Relaxed crystal structures

ZrCl2 (P63/mmc), relaxed in HSE06+D3:
{"group": "P6_3/mmc", "cell": {"a": 3.346, "c": 12.596}, "sites": [["Zr", "2b", 0, 0, 0.25], ["Cl", "4f", "1/3", "2/3", 0.1151]]}

TiCl2 (P63/mmc), relaxed in HSE06+D3:
{"group": "P6_3/mmc", "cell": {"a": 3.337, "c": 12.231}, "sites": [["Ti", "2b", 0, 0, 0.25], ["Cl", "4f", "1/3", "2/3", 0.1214]]}

MoTe2 (P63/mmc), relaxed in HSE06+D3:
{"group": "P6_3/mmc", "cell": {"a": 3.452, "c": 13.692}, "sites": [["Mo", "2b", 0, 0, 0.25], ["Te", "4f", "1/3", "2/3", 0.1191]]}

CrS2 (P63/mmc), relaxed in HSE06+D3:
{"group": "P6_3/mmc", "cell": {"a": 3.095, "c": 11.819}, "sites": [["Cr", "2b", 0, 0, 0.25], ["S", "4f", "1/3", "2/3", 0.1268]]}

HfBr2 (P63/mmc), relaxed in HSE06+D3:
{"group": "P6_3/mmc", "cell": {"a": 3.432, "c": 13.531}, "sites": [["Hf", "2b", 0, 0, 0.25], ["Br", "4f", "1/3", "2/3", 0.1148]]}

ZrI2 (P63/mmc), relaxed in r2SCAN+rVV10:
{"group": "P6_3/mmc", "cell": {"a": 3.804, "c": 14.883}, "sites": [["Zr", "2b", 0, 0, 0.25], ["I", "4f", "1/3", "2/3", 0.1196]]}
